Relaxed surfaces of Ca2Ni3O8 (C2/m)

Miller indices refer to the conventional cell with roughly a = 10.9 Å, b = 5.7 Å, c = 4.9 Å, beta = 109.3°. A slab's termination, or an adsorbate's site, needn't be the most stable one. Unless it was free, the lattice is the bulk crystal's, which may come from another functional.

A (110) slab (6 Ca, 9 Ni and 24 O atoms), relaxed in r2SCAN+rVV10+U with the first 17 atoms held:
39
Lattice="4.8626 0 0 -1.7934 5.8656 0 0 0 29.6015" pbc="T T F"
O 2.98 3.254 12.119
O -0.892 5.817 12.496
Ca -0.01 2.162 12.727
Ni 2.431 4.851 12.843
O 0.892 4.048 13.481
O 3.396 0.538 13.631
Ni 0 5.554 14.104
O 3.26 4.704 14.578
O 0.902 1.194 14.727
Ni 4.225 0.39 15.365
Ca 1.803 3.079 15.482
O 0.892 5.291 15.712
O 3.676 1.987 16.09
O 4.774 0.165 17.105
O 0.902 2.728 17.483
Ca -0.01 4.939 17.713
Ni 4.225 1.763 17.83
O 3.931 3.013 7.432
Ca 3.089 5.097 7.853
Ni 2.493 2.035 7.96
O 0.924 1.244 8.378
O 1.441 3.924 8.745
Ni -0.002 2.804 9.078
O 3.284 1.932 9.601
O -0.924 4.29 9.737
Ni 2.391 3.511 10.378
Ca 1.812 0.306 10.496
O 0.876 2.504 10.688
O 1.872 5.098 11.13
O 2.695 0.952 18.529
O 3.371 3.308 18.587
Ni 1.784 2.465 19.119
O 0.174 1.612 19.533
O 0.895 4.007 19.761
Ni -0.679 3.186 20.266
Ca 3.507 0.103 20.631
O 2.688 2.253 20.747
O -0.656 5.69 21.313
O -1.237 4.478 21.359

A (51-1) slab (12 Ca, 18 Ni and 48 O atoms), relaxed in r2SCAN+rVV10+U:
78
Lattice="7.498 0 0 2.9717 9.4068 0 0 0 26.9309" pbc="T T F"
O 4.418 2.89 7.363
Ni 5.62 4.129 7.993
O 6.597 5.552 8.193
O 2.171 1.518 8.291
O 3.282 5.792 8.268
Ca 5.198 1.146 8.42
Ni 3.04 3.144 8.506
O 7.24 0.588 8.712
Ni 7.999 2.219 8.926
O 3.955 4.74 8.879
O 6.375 3.01 9.237
O 1.476 3.741 9.231
Ca 8.509 5.943 9.275
O 6.97 8.992 9.348
Ca 5.156 6.74 9.467
O 4.512 8.721 9.824
Ni 2.639 0.701 9.966
O 3.627 2.325 10.018
O 9.424 7.837 10.303
Ni 2.969 9.389 10.447
O 1.066 1.492 10.68
O 6.936 6.966 10.837
Ni 7.773 8.592 10.956
O 5.877 0.707 11.071
Ca 5.399 2.897 11.349
O 3.968 6.139 11.356
O 3.385 0.181 11.57
Ca 1.975 3.481 11.559
O 8.883 5.616 11.689
Ni 2.504 7.073 11.967
O 3.318 8.716 12.152
O 6.303 4.76 12.312
Ni 7.341 6.292 12.489
O 8.372 7.849 12.633
O 3.772 3.927 12.754
Ni 4.652 5.547 12.944
O 5.787 6.97 13.261
O 8.248 2.985 13.367
Ca 5.152 9.082 13.391
Ca 6.327 0.42 13.54
O 3.231 6.517 13.564
O 5.692 2.532 13.67
Ni 6.827 3.955 13.987
O 7.707 5.575 14.177
O 3.107 1.653 14.298
Ni 4.138 3.21 14.442
O 5.176 4.742 14.619
O 0.663 0.785 14.779
Ni 1.477 2.429 14.964
O 2.596 3.886 15.242
Ca 2.006 6.021 15.372
O 8.094 9.32 15.361
O 7.511 3.363 15.575
Ca 6.08 6.605 15.582
O 5.602 8.795 15.86
Ni 3.705 0.91 15.974
O 4.543 2.535 16.094
O 2.915 8.009 16.251
Ni 1.012 0.113 16.484
O 2.055 1.665 16.628
O 7.851 7.176 16.913
Ni 8.84 8.801 16.965
O 6.967 0.781 17.107
Ca 6.323 2.762 17.464
O 4.509 0.51 17.583
Ca 2.97 3.559 17.656
O 2.505 5.761 17.7
O 5.104 6.492 17.694
Ni 3.48 7.283 18.005
O 7.524 4.762 18.052
O 4.239 8.914 18.219
Ni 8.439 6.357 18.425
Ca 6.281 8.356 18.511
O 9.308 7.984 18.64
O 8.197 3.709 18.663
O 4.882 3.95 18.738
Ni 5.859 5.373 18.938
O 7.061 6.612 19.568

A (132) slab (16 Ca, 24 Ni and 64 O atoms), relaxed in r2SCAN+rVV10+U:
104
Lattice="8.8718 0 0 -3.1272 11.3785 0 0 0 26.2178" pbc="T T F"
O 7.134 2.484 7.429
O 2.495 9.534 7.616
O 1.794 1.729 7.686
O -0.314 5.69 7.768
Ca 0.245 3.463 7.908
O 1.055 5.617 7.865
Ca 6.848 0.198 8.029
Ni 1.511 0.08 8.33
Ni 3.365 1.688 8.548
Ni 5.981 2.961 8.618
O 3.366 6.617 8.613
O 5.607 8.325 8.801
O 3.278 9.517 8.757
O -1.165 9.819 8.907
O 5.669 11.099 9.04
O 4.62 0.509 9.082
Ni 1.771 6.367 9.414
Ca 6.997 6.569 9.447
O 4.345 2.834 9.513
Ca 1.022 9.71 9.511
Ni 3.99 7.996 9.63
O 6.466 4.317 9.796
O 6.699 1.74 9.869
Ni 6.228 9.607 9.979
O 0.062 3.361 10.156
O 2.139 4.79 10.235
O 0.16 6.176 10.377
O 2.263 7.842 10.352
Ni 5.041 1.465 10.683
O 4.87 6.801 10.722
Ca 4.324 4.689 10.882
O 4.626 9.244 10.897
Ca 1.376 1.601 11.007
Ni 7.303 3.086 11.007
O -1.913 8.31 11.18
Ni 0.691 4.693 11.322
O -2.112 10.804 11.325
O 0.355 9.838 11.637
O 2.425 11.366 11.635
O 3.507 1.197 11.664
O 5.645 2.81 11.803
O 8.151 1.878 12.119
Ni 5.317 7.933 12.092
O -0.941 4.316 12.254
Ca 4.584 11.064 12.295
Ni -1.301 9.573 12.432
O 1.415 3.373 12.541
Ca 1.666 8.026 12.5
O 1.23 5.84 12.655
Ni 0.964 11.178 12.73
O 3.712 4.914 13.003
O 5.829 6.493 13.122
O 3.801 7.71 13.096
O 5.917 9.288 13.215
Ni -0.206 3.025 13.487
O -0.472 8.363 13.562
Ca -0.908 6.177 13.718
O -0.657 10.829 13.677
Ni 2.058 4.63 13.786
Ca 5.046 3.139 13.923
O 1.699 9.887 13.964
O 4.606 0.946 14.099
Ni 4.313 6.27 14.126
O 7.112 0.013 14.415
O 0.378 1.627 14.554
O 7.205 2.837 14.583
O 0.403 4.364 14.581
O 2.87 3.399 14.892
Ni 0.067 9.509 14.896
O 2.671 5.892 15.037
Ca 2.509 1.223 15.211
Ni 2.326 11.117 15.21
O 5.004 4.958 15.32
Ca 5.306 9.514 15.336
Ni 7.715 1.359 15.535
O 4.759 7.402 15.496
O 0.597 8.026 15.841
O -1.505 6.36 15.865
O -1.381 9.412 15.983
O 0.696 10.841 16.062
Ni 3.401 4.596 16.238
O 6.058 1.084 16.349
O 3.163 9.886 16.422
Ni 5.64 6.207 16.588
Ca -0.264 4.492 16.707
O 5.285 11.369 16.705
Ca 2.633 7.634 16.771
Ni -1.013 7.835 16.804
O 8.137 2.315 17.136
O 3.961 3.103 17.178
O 1.922 4.384 17.311
O 4.023 5.877 17.417
O 6.352 4.686 17.461
O 6.264 7.585 17.605
Ni 3.648 11.242 17.599
Ni 0.52 1.136 17.67
Ni 2.374 2.743 17.888
Ca 5.909 2.626 18.189
Ca 0.513 10.739 18.31
O 1.072 8.513 18.45
O -0.297 8.585 18.353
O 2.091 1.095 18.532
O 7.135 4.668 18.601
O 5.623 0.34 18.789

A (201) slab (16 Ca, 24 Ni and 64 O atoms), relaxed in r2SCAN+rVV10+U:
104
Lattice="8.8718 0 0 3.6718 10.8083 0 0 0 26.8858" pbc="T T F"
O 7.838 1.879 7.715
O 9.104 5.315 7.922
O 9.512 6.601 7.882
O 10.842 10.14 7.929
Ni 8.544 0.358 7.962
O 5.309 7.143 8.193
O 3.695 1.724 8.363
Ca 5.817 1.071 8.607
O 4.848 4.358 8.708
Ca 7.356 6.591 8.67
O 6.65 9.722 8.721
Ni 2.339 0.719 9.019
Ni 3.249 3.368 9.058
Ni 4.095 6.09 9.057
Ni 5.012 8.743 9.067
Ca 8.555 3.397 9.229
O 2.58 5.056 9.302
Ca 10.251 8.45 9.255
O 4.371 10.545 9.255
O 1.714 2.407 9.366
O 3.512 7.772 9.521
O 6.394 2.558 10.183
O 7.144 4.994 10.205
O 8.14 7.926 10.224
O 8.967 10.335 10.187
Ni 5.515 4.154 10.463
Ni 7.305 9.56 10.48
O 2.801 0.361 10.789
O 3.879 3.335 10.762
O 4.663 5.771 10.752
O 5.653 8.791 10.807
O 7.403 0.499 11.431
O 9.25 5.912 11.494
Ca 2.492 5.171 11.618
Ca 4.308 10.583 11.625
O 8.517 3.156 11.667
O 10.319 8.545 11.68
Ni 6.869 2.18 11.927
Ni 9.609 10.32 11.928
Ni 7.785 4.922 11.957
Ni 8.675 7.588 11.967
O 6.151 3.945 12.208
O 7.968 9.361 12.223
Ca 3.243 1.885 12.346
Ca 5.058 7.314 12.345
O 5.386 1.202 12.4
O 7.202 6.594 12.462
O 1.1 1.276 13.205
O 1.936 3.693 13.18
O 2.926 6.694 13.196
O 3.752 9.116 13.208
Ni 9.142 2.921 13.438
Ni 10.958 8.334 13.448
O 7.477 2.139 13.678
O 8.303 4.562 13.69
O 9.292 7.562 13.706
O 10.129 9.979 13.681
O 4.027 4.661 14.424
Ca 6.17 3.941 14.541
Ca 7.986 9.37 14.54
O 5.843 10.053 14.486
O 3.26 1.894 14.663
O 5.078 7.31 14.677
Ni 2.554 3.667 14.919
Ni 3.444 6.333 14.929
Ni 1.619 0.935 14.958
Ni 4.359 9.075 14.959
O 9.782 2.71 15.206
O 11.584 8.099 15.219
Ca 6.921 0.672 15.261
Ca 8.736 6.084 15.268
O 1.978 5.343 15.392
O 3.826 10.756 15.455
O 4.756 0.085 16.096
O 5.576 2.464 16.079
O 6.566 5.484 16.133
O 7.349 7.921 16.124
Ni 3.924 1.695 16.406
Ni 5.714 7.101 16.423
O 2.262 0.92 16.699
O 3.088 3.329 16.661
O 4.085 6.261 16.681
O 4.834 8.697 16.702
O 7.717 3.483 17.365
O 9.515 8.849 17.52
O 6.858 0.711 17.631
Ca 0.977 2.805 17.631
O 8.648 6.199 17.583
Ca 2.673 7.858 17.657
Ni 6.217 2.512 17.819
Ni 7.134 5.165 17.828
Ni 7.98 7.887 17.828
Ni 8.89 10.536 17.867
O 4.578 1.533 18.164
Ca 3.872 4.664 18.216
O 6.381 6.897 18.178
Ca 5.412 10.184 18.279
O 7.534 9.531 18.523
O 5.919 4.112 18.693
Ni 7.885 0.089 18.924
O 0.387 1.115 18.957
O 1.717 4.654 19.004
O 2.124 5.94 18.964
O 3.391 9.376 19.171

A (310) slab (8 Ca, 12 Ni and 32 O atoms), relaxed in r2SCAN+rVV10+U:
52
Lattice="4.8626 0 0 -1.7934 9.9778 0 0 0 26.6283" pbc="T T F"
O 4.697 0.661 8.121
O -0.653 7.234 8.171
O 3.35 6.089 8.33
Ni -1.306 8.918 8.322
Ca 3.137 3.755 8.519
O 2.218 1.774 8.633
Ni 3.092 0.246 9.034
O 1.956 8.526 9.138
O 0.15 3.221 9.438
Ca 1.219 6.476 9.391
Ni 0.697 1.448 9.613
O -0.278 9.724 9.752
O 2.173 4.509 10.312
O 4.062 0.803 10.499
O -0.191 5.601 11.023
Ni 0.652 3.856 11.097
O 1.255 2.143 11.249
Ca 3.076 8.698 11.334
O 2.161 6.693 11.607
Ni 3.071 5.089 11.841
O 3.964 3.468 12.044
Ca 3.057 1.456 12.378
O 0.081 8.066 12.419
Ni 0.636 6.323 12.589
O 1.471 4.584 12.675
O 2.188 9.395 13.258
O -0.912 5.663 13.371
O 1.599 0.497 13.953
Ni 0.64 8.735 14.04
Ca 0.012 3.625 14.25
O 1.195 6.992 14.209
O 3.968 1.613 14.585
Ni 3.068 9.97 14.788
O -0.885 8.365 15.021
Ca 3.062 6.361 15.294
O 1.814 2.938 15.38
Ni 2.417 1.225 15.531
O 1.467 9.457 15.605
O 3.869 4.277 16.129
O 0.896 0.572 16.317
O 1.554 5.335 16.876
Ni 2.372 3.633 17.015
O 2.92 1.86 17.19
Ca 0.057 8.582 17.237
O -0.68 6.533 17.49
Ni -0.022 4.835 17.594
O 0.851 3.306 17.995
Ca -0.067 1.326 18.109
Ni 2.582 6.141 18.306
O 2.788 8.969 18.299
O 3.234 4.42 18.508
O 1.929 7.824 18.457

A (31-1) slab (8 Ca, 12 Ni and 32 O atoms), relaxed in r2SCAN+rVV10+U:
52
Lattice="6.6201 0 0 0.2059 7.4952 0 0 0 25.7371" pbc="T T F"
O 4.392 4.364 7.6
O 0.401 5.081 7.581
Ni 5.458 5.791 8.043
O 4.05 7.014 8.019
Ca 1.92 6.518 8.505
O 6.345 7.373 8.544
Ca 1.078 3.255 8.584
Ni 4.696 0.927 8.726
O 3.159 2.085 8.892
O 5.633 2.466 9.082
Ni 4.214 3.661 9.266
O 2.679 4.675 9.604
O 5.412 4.976 9.634
O 1.759 0.188 10.456
O 4.443 0.647 10.468
Ni 2.893 1.6 10.733
O 1.504 2.793 10.888
O 3.924 3.156 11.125
Ca 6.061 2.18 11.429
Ni 2.47 4.291 11.422
Ca 5.51 6.323 11.439
O 0.977 5.364 11.76
O 3.391 5.818 11.956
Ni 1.943 6.968 12.145
O 2.855 0.893 12.431
O 0.165 0.377 12.502
O 2.295 3.902 13.235
O 6.225 3.385 13.306
Ni 0.723 4.806 13.592
O 5.895 5.956 13.781
O 1.689 6.41 13.977
Ca 3.019 2.099 14.308
Ca 3.777 5.451 14.298
Ni 6.817 7.483 14.315
O 5.157 1.123 14.612
O 0.956 1.486 14.849
Ni 6.187 2.678 15.004
O 4.637 3.631 15.269
O 0.701 4.091 15.281
O 3.875 6.797 16.103
O 6.608 7.099 16.134
Ni 4.866 0.618 16.471
O 3.448 1.813 16.656
O 5.922 2.194 16.845
Ni 4.385 3.352 17.011
Ca 1.382 1.024 17.153
O 2.941 4.401 17.193
Ca 0.746 5.256 17.232
O 5.236 4.76 17.718
Ni 3.828 5.983 17.694
O 4.894 7.41 18.137
O 2.266 6.693 18.157

A (31-2) slab (10 Ca, 15 Ni and 40 O atoms), relaxed in r2SCAN+rVV10+U:
65
Lattice="6.6201 0 0 -0.5551 10.1225 0 0 0 25.6927" pbc="T T F"
O 1.122 6.693 7.619
O 0.756 7.996 7.561
O 3.705 0.827 8.023
O 4.719 7.596 8.308
Ni 5.954 8.801 8.534
Ca 1.795 1.706 8.555
Ni 1.674 5.494 8.735
O 4.601 3.286 8.804
Ca 2.785 8.769 8.758
Ni 4.833 1.515 9.219
O 1.929 3.762 9.217
O 0.629 9.816 9.267
O 4.752 9.814 9.611
O 3.302 5.674 9.743
O 6.503 1.769 10.021
Ni 3.526 3.853 10.18
O 0.853 5.871 10.297
Ca 5.34 6.547 10.254
O 3.514 1.987 10.39
Ni 0.086 0.042 10.742
O 2.374 8.061 10.93
Ca 0.465 3.634 11.103
O 4.981 4.283 11.225
Ni 2.378 6.257 11.299
O -0.347 8.388 11.307
O 2.592 4.412 11.826
O 1.521 0.324 11.882
O 3.973 6.425 12.209
O 5.694 0.369 12.273
Ni 1.211 8.585 12.289
Ca 3.604 1.086 12.533
O 1.275 6.804 12.637
Ni 4.16 4.692 12.846
O 0.424 2.581 13.056
Ca 4.716 8.298 13.16
Ni 0.488 0.8 13.404
O 2.626 9.015 13.42
O 4.347 2.96 13.483
O 0.178 9.061 13.811
O 5.728 4.973 13.866
O 2.047 0.997 14.386
Ni 5.942 3.127 14.394
O 3.339 5.102 14.468
Ca 1.235 5.751 14.59
O 5.946 1.324 14.762
Ni 1.614 9.343 14.951
O 4.805 7.397 15.303
Ca 2.979 2.838 15.438
O 0.846 3.514 15.396
Ni 4.794 5.532 15.512
O 1.816 7.616 15.672
O 5.018 3.71 15.95
O 3.012 9.694 16.081
O 0.516 9.691 16.425
O -0.23 5.622 16.476
Ni 3.487 7.87 16.473
Ca 5.534 0.616 16.934
O 3.718 6.098 16.888
Ni 0.025 3.89 16.958
Ca -0.095 7.678 17.138
Ni 2.365 0.583 17.159
O 3.601 1.788 17.385
O 4.615 8.557 17.67
O 0.943 1.389 18.132
O 0.578 2.692 18.074

A (112) slab (12 Ca, 18 Ni and 48 O atoms), relaxed in r2SCAN+rVV10+U with the first 28 atoms held:
78
Lattice="6.1337 0 0 2.2445 11.7823 0 0 0 26.5764" pbc="T T F"
O 1.889 9.298 11.194
O 4.492 1.955 11.446
O 2.429 0.821 11.549
O 1.143 5.26 11.8
Ni 4.117 0.238 11.984
O 3.356 6.726 12.282
O 5.978 10.153 12.272
Ca 6.084 3.253 12.368
Ni 2.844 4.952 12.481
Ca 5.737 6.651 12.595
O 2.331 3.178 12.681
O 8.087 11.534 12.69
Ni 7.704 9.667 12.979
O 4.544 4.645 13.162
O 3.258 9.084 13.414
O 7.329 7.95 13.517
O 3.799 0.607 13.768
Ni 2.883 7.367 13.952
O 6.011 2.073 14.25
O 2.5 5.5 14.24
Ca 4.85 10.382 14.336
Ni 5.499 0.299 14.449
Ca 2.259 1.998 14.563
O 7.231 10.307 14.649
O 4.609 6.881 14.658
Ni 4.226 5.014 14.947
O 3.31 11.774 15.13
O 5.914 4.431 15.382
O 4.684 10.003 6.497
O 5.41 10.977 7.09
O 5.66 2.814 8.028
Ni 5.198 9.363 8.053
O 1.772 4.23 8.32
O 4.772 7.605 8.345
Ca 4.634 0.828 8.353
Ca 4.13 4.27 8.572
O 0.733 0.743 8.698
Ni 1.179 2.477 8.655
O 6.824 8.968 8.857
O 3.005 2.149 9.182
Ni 6.334 7.168 9.204
O 1.862 6.54 9.485
O 5.871 5.463 9.57
O 4.679 9.894 9.738
Ni 1.433 4.862 10.005
Ca 3.432 7.894 10.33
O 6.83 11.381 10.294
O 1.061 3.033 10.358
Ni 6.35 9.616 10.534
Ca 3.1 11.357 10.533
O 3.175 4.391 10.699
O 5.783 7.857 10.755
Ni 2.803 2.528 10.995
O 3.844 3.311 15.525
O 2.583 7.724 15.75
Ni 5.535 2.718 15.941
O 5.143 0.865 16.225
O 4.873 9.169 16.228
Ca 1.377 5.636 16.379
Ni 4.27 7.408 16.434
Ca 7.206 9.135 16.486
O 1.138 2.214 16.568
O 3.763 5.647 16.637
Ni 0.745 0.391 16.903
O 5.952 7.001 17.231
O 4.688 11.62 17.271
O 2.531 10.497 17.402
O 5.349 3.057 17.761
Ni 4.238 9.963 17.771
O 1.458 4.469 18.245
O 3.889 8.079 18.178
Ni 1.022 2.722 18.285
Ca 4.186 0.83 18.396
Ca 3.665 4.302 18.454
O 0.421 0.98 18.607
Ni 5.618 8.073 18.621
O 2.679 2.358 18.901
O 5.656 9.798 18.944

A (311) slab (10 Ca, 15 Ni and 40 O atoms), relaxed in r2SCAN+rVV10+U:
65
Lattice="7.498 0 0 -2.1443 8.6087 0 0 0 26.436" pbc="T T F"
O 5.056 2.573 7.876
Ca 5.221 0.203 8.298
O 4.57 7.021 8.272
Ni 4.24 5.211 8.436
O 4.089 3.373 8.515
O 5.972 5.18 8.724
O 0.895 4.035 8.848
O 1.44 7.534 8.812
Ni 1.223 5.731 9.053
Ni -1.44 6.843 9.309
O 1.249 0.026 9.546
Ca 6.53 3.122 9.578
O 2.879 5.324 9.623
O 6.202 0.802 10.135
Ca 2.426 3.031 10.185
O 3.685 1.186 10.316
O 0.097 6.37 10.324
Ni 0.724 8.162 10.424
O 5.189 7.093 10.938
Ni 0.229 0.324 11.057
O 0.601 2.119 11.152
O 2.205 7.928 11.534
Ni 5.043 1.029 11.55
O 5.577 2.895 11.717
Ca 3.354 6.032 11.744
O -0.353 8.445 11.915
O 2.981 3.744 12.281
Ca -0.785 6.13 12.488
O 6.652 0.717 12.568
O 0.421 4.246 12.616
Ni -0.295 2.557 12.701
O 4.141 1.462 13.121
Ni 4.526 3.288 13.218
O 4.912 5.114 13.315
Ni 1.849 4.018 13.735
O 1.134 2.33 13.82
Ca 2.339 0.446 13.948
O 2.4 5.859 13.868
O 6.072 2.832 14.155
O -0.237 6.739 14.521
Ca 5.699 0.544 14.692
O 3.475 3.681 14.719
Ni 4.01 5.547 14.886
O 4.703 7.256 14.902
O 0.953 4.457 15.284
Ni 1.326 6.252 15.379
O 1.72 8.091 15.498
Ni -1.314 7.023 16.012
O 1.458 0.206 16.112
O 5.368 5.39 16.12
Ca -0.871 3.545 16.251
O 2.851 5.774 16.301
O 6.173 1.252 16.813
Ca 2.523 3.454 16.858
O 0.306 6.549 16.89
Ni 0.851 8.341 17.127
Ni 0.331 0.844 17.383
O 0.66 2.541 17.588
O 5.469 7.651 17.624
O 3.081 1.395 17.712
O 4.964 3.203 17.921
Ni 4.813 1.364 18
Ca 3.832 6.372 18.138
O 2.339 8.163 18.164
O 3.997 4.003 18.56

A (210) slab (12 Ca, 18 Ni and 48 O atoms), relaxed in r2SCAN+rVV10+U:
78
Lattice="4.8626 0 0 1.2758 15.3411 0 0 0 26.8141" pbc="T T F"
O 1.092 2.737 7.868
Ni 0.56 4.364 7.999
O 4.728 6.135 7.975
Ca 3.106 1.74 8.4
O 3.764 3.892 8.574
O 2.235 7.144 8.66
Ni 3.124 5.579 8.783
Ca 3.127 9.101 8.94
O 5.228 14.922 8.912
O 4.194 12.555 8.981
O 3.386 11.437 9.243
O 1.537 4.98 9.461
Ni 0.715 6.663 9.585
O 5.02 8.437 9.722
Ni 3.714 14.197 9.654
O 1.628 0.587 9.833
O 4.089 5.846 10.332
Ca 1.196 11.675 10.294
O 2.154 13.638 10.449
Ni 1.279 15.288 10.519
O 3.972 1.572 10.579
Ca 4.887 3.575 10.745
O 2.163 9.566 10.825
O 1.274 7.058 11.311
O 4.572 14.681 11.33
Ni 2.446 1.048 11.502
Ni 5.511 8.761 11.477
O 1.906 2.803 11.666
O 4.662 10.483 11.74
O 0.901 0.259 12.137
Ca 3.062 6.127 12.291
O 3.961 8.186 12.322
Ni 3.06 9.82 12.443
O 2.144 11.433 12.532
Ca 3.051 13.451 12.673
O 3.996 3.959 12.757
O 3.003 1.418 13.22
O 1.462 9.157 13.163
Ni 2.448 3.155 13.389
Ni 5.484 10.886 13.425
O 4.928 12.622 13.594
O 1.607 4.883 13.651
Ca 4.88 0.59 14.141
O 3.935 10.082 14.057
O 0.925 2.608 14.282
Ni 4.872 4.221 14.371
O 3.971 5.855 14.492
Ca 4.87 7.914 14.523
O 2.168 13.782 14.677
O 3.269 3.558 15.074
O 1.163 11.238 15.148
Ni 2.421 5.28 15.337
Ni 5.486 12.993 15.312
O 1.795 6.983 15.504
O 4.636 14.701 15.484
O 0.906 4.475 15.989
Ca 3.044 10.466 16.069
O 3.96 12.469 16.235
Ni 3.066 14.094 16.295
O 0.915 0.403 16.365
Ca 1.873 2.365 16.52
O 3.842 8.194 16.482
O 1.441 13.454 16.981
O 2.912 5.603 17.092
Ni 2.354 7.378 17.229
Ni 5.494 15.185 17.161
O 1.532 9.061 17.353
O 4.546 2.604 17.571
O 3.738 1.485 17.833
Ca 4.804 4.94 17.874
O 3.98 14.459 17.903
Ni 4.808 8.462 18.031
O 0.834 6.897 18.154
O 4.168 10.149 18.24
Ca 4.826 12.301 18.414
O 3.203 7.906 18.839
Ni 2.509 9.677 18.816
O 1.977 11.304 18.946

A (101) slab (12 Ca, 18 Ni and 48 O atoms), relaxed in r2SCAN+rVV10+U:
78
Lattice="5.7075 0 0 0 13.283 0 0 0 25.2207" pbc="T T F"
Ca 0 6.189 7.631
O 0 10.829 7.606
O 1.197 1.703 7.903
O 4.511 1.703 7.903
O 0 8.501 7.91
O 2.854 8.544 7.857
O 2.854 10.973 7.905
O 1.305 4.38 8.011
O 4.402 4.38 8.011
Ni 1.413 9.715 7.952
Ni 4.294 9.715 7.952
Ni 0 3.014 8.084
Ca 0 13.061 8.214
Ca 2.854 1.384 9.304
O 2.854 5.79 9.612
O 1.571 9.902 9.745
O 4.137 9.902 9.745
O 0 3.396 9.845
Ni 1.457 4.645 9.83
Ni 4.251 4.645 9.83
O 0 5.943 9.841
Ni 2.854 11.272 9.767
O 1.578 12.602 9.794
O 4.13 12.602 9.794
O 2.854 3.495 10.123
Ca 2.854 7.92 10.182
Ca 0 9.495 11.307
O 0 0.683 11.398
O 2.854 11.531 11.614
Ni 1.407 12.812 11.631
Ni 4.301 12.812 11.631
O 2.854 0.796 11.658
O 1.26 4.868 11.673
O 4.448 4.868 11.673
Ni 0 6.212 11.707
O 1.289 7.565 11.75
O 4.419 7.565 11.75
O 0 11.655 11.855
Ca 0 2.847 12.104
Ca 2.854 4.431 13.117
O 2.854 8.905 13.365
Ni 2.854 1.065 13.513
O 1.594 2.41 13.548
O 4.113 2.41 13.548
O 1.565 12.996 13.47
O 4.142 12.996 13.47
O 0 6.482 13.563
Ni 1.447 7.749 13.589
Ni 4.261 7.749 13.589
O 0 9.029 13.607
O 2.854 6.595 13.822
Ca 2.854 11.066 13.914
Ca 0 12.641 15.039
O 0 3.782 15.098
O 2.854 1.334 15.38
Ni 1.397 2.633 15.391
Ni 4.31 2.633 15.391
O 2.854 3.881 15.376
O 1.276 7.958 15.427
O 4.431 7.958 15.427
Ni 0 9.288 15.453
O 1.283 10.658 15.476
O 4.425 10.658 15.476
O 0 1.488 15.608
Ca 0 5.893 15.916
Ca 2.854 7.499 17.007
Ni 2.854 4.264 17.136
O 1.549 2.898 17.209
O 4.159 2.898 17.209
O 1.657 5.575 17.318
O 4.05 5.575 17.318
O 0 9.587 17.316
Ni 1.44 10.846 17.269
Ni 4.267 10.846 17.269
O 2.854 12.06 17.311
O 0 12.017 17.364
Ca 2.854 1.089 17.589
O 2.854 9.731 17.615

A (113) slab (16 Ca, 24 Ni and 64 O atoms), relaxed in r2SCAN+rVV10+U:
104
Lattice="6.1337 0 0 -0.411 16.5527 0 0 0 26.1051" pbc="T T F"
O 1.753 14.114 7.705
O 0.933 8.211 7.902
Ca 0.769 12.101 7.927
O 2.16 5.699 8.022
O 0.031 4.732 8.051
Ni 0.565 6.46 8.074
O 3.011 11.98 8.079
O 3.982 15.484 8.162
Ni 3.414 13.707 8.264
Ca 0.221 15.511 8.409
Ni 1.615 4.057 8.567
O 1.244 2.268 8.662
O 5.219 13.329 8.709
O 4.683 9.09 8.971
Ca 3.442 7.202 9.124
O 3.32 3.511 9.2
Ni 2.823 1.712 9.397
O 5.785 7 9.484
Ni 0.256 8.766 9.52
O 0.73 10.554 9.512
O 4.479 1.052 9.611
O 1.942 16.525 9.576
Ca 3.16 10.483 9.745
Ni 3.642 15.882 9.922
O 3.282 14.018 10.027
O 1.946 8.406 10.236
O 1.219 4.374 10.291
O 5.388 15.332 10.519
Ca 6.062 2.289 10.586
Ni 5.037 13.439 10.563
O 0.609 12.815 10.848
O 3.393 5.778 10.934
O 4.701 11.662 10.88
O 2.321 2.224 11.031
Ni 2.9 3.986 10.967
Ni 0.262 11.039 11.246
Ca 5.737 5.645 11.291
O -0.114 9.171 11.365
O 4.573 3.598 11.621
O 3.355 16.037 11.753
O 1.988 10.49 11.923
Ni 1.598 8.61 12.017
Ca 2.135 13.979 12.052
O 5.999 0.893 12.343
O 1.21 6.834 12.311
O 4.571 13.867 12.31
O 3.288 7.965 12.406
Ni 5.063 15.662 12.36
Ca 2.218 0.74 12.732
Ni 2.892 6.212 12.679
O 2.497 4.334 12.757
O 0.615 15.258 13.034
O -0.05 11.248 13.071
O 4.612 5.619 13.348
Ni 4.217 3.741 13.426
Ca 4.891 9.213 13.373
O 3.821 1.988 13.699
Ni 1.635 10.844 13.745
O 5.899 3.119 13.794
O 1.11 9.06 13.762
O 2.127 12.639 13.795
Ni 5.51 1.343 14.088
Ca 4.563 12.526 14.054
O 4.71 16.016 14.182
O 3.343 10.469 14.352
O 2.536 6.355 14.484
O 1.089 0.782 14.74
Ca 1.372 4.308 14.814
Ni 0.302 15.467 14.859
Ni 4.209 5.967 15.138
O 4.788 7.729 15.074
O 3.716 4.175 15.171
O 1.997 14.844 15.225
O -0.045 13.691 15.257
Ca 1.047 7.665 15.519
Ni 1.661 13.067 15.542
O 1.309 11.174 15.586
O 5.89 5.579 15.814
O 5.163 1.547 15.869
O 3.415 12.488 16.078
Ni 3.056 10.624 16.183
Ca 3.538 16.023 16.361
O 2.63 8.901 16.494
O 4.756 9.981 16.53
Ni 0.719 1.187 16.585
O 1.324 2.953 16.621
O -0.166 15.952 16.594
Ni 4.286 8.241 16.708
O 3.789 6.442 16.905
Ca 3.667 2.751 16.981
O 2.426 0.863 17.135
O 5.865 7.685 17.443
O 1.479 13.177 17.396
Ni 5.494 5.896 17.538
Ca 0.343 10.995 17.696
Ni 3.283 12.798 17.841
O 2.716 11.021 17.943
Ni 0.41 3.493 18.031
O 3.687 14.526 18.027
O 4.949 4.254 18.084
O 0.944 5.221 18.054
O 0.042 1.742 18.203
Ca -0.205 14.404 18.179
O 4.945 12.392 18.4
